Relaxed point defects in ZrO2 (C2/m)

Each is one defect in a periodic cell, named by the atoms that it adds and removes. Nearby atoms may have rearranged, and its site needn't be the most stable one. Unless it was free, the lattice is the bulk crystal's, which may come from another functional.

One interstitial He atom (HeO40Zr20), relaxed in r2SCAN with the lattice free:
61
Lattice="-6.6323 5.9845 -0.0025 -8.7063 17.9534 6.7388 2.0738 7.9793 -6.7414" pbc="T T T"
Zr 0.137 7.978 -4.782
Zr -2.598 9.974 -4.794
O -0.44 9.97 -4.759
Zr -2.596 13.964 -4.795
Zr -6.499 17.949 -4.786
O -2.114 11.97 -4.345
O -4.56 13.963 -4.185
O 0.002 3.995 -2.528
O -6.63 13.959 -2.532
O -6.631 17.954 -2.538
O -6.63 21.939 -2.539
O -2.445 5.984 -2.365
O -2.449 9.977 -2.381
O -2.445 13.963 -2.375
O -9.076 23.939 -2.378
O -4.124 7.977 -1.964
O -4.119 15.963 -1.96
Zr -1.965 7.984 -1.931
Zr -4.694 9.971 -1.935
O -4.125 11.97 -1.934
Zr -1.963 11.969 -1.925
Zr -4.692 13.968 -1.936
Zr -4.696 17.954 -1.937
O -4.121 19.947 -1.949
Zr -8.593 21.943 -1.929
O -1.74 3.95 -0.018
O -4.921 5.986 0.038
O -4.892 9.94 0.042
He -6.635 11.969 -0.019
O -8.373 14.001 -0.023
O -4.893 14.001 0.04
O -8.344 17.952 -0.019
O -4.916 17.951 0.038
O -8.347 21.945 -0.019
O -8.35 25.936 -0.019
O -11.55 27.926 0.035
Zr -11.3 19.953 1.948
Zr -11.304 23.938 1.945
Zr -4.667 9.97 1.952
O -9.14 11.968 1.951
Zr -8.571 13.967 1.953
O -9.141 15.961 1.983
Zr -8.569 17.954 1.955
O -9.14 19.95 1.973
Zr -8.569 21.945 1.956
O -9.144 23.939 1.968
O -4.184 7.976 2.403
O -10.82 17.954 2.385
O -10.817 21.946 2.401
O -10.821 25.931 2.395
O -6.635 13.958 2.549
O -6.635 9.979 2.551
O -6.634 17.95 2.557
O -13.267 27.931 2.555
O -8.705 17.957 4.203
O -11.155 19.945 4.356
Zr -6.77 13.962 4.804
Zr -10.667 17.954 4.813
O -12.832 21.941 4.784
Zr -10.672 21.938 4.81
Zr -13.402 23.937 4.803
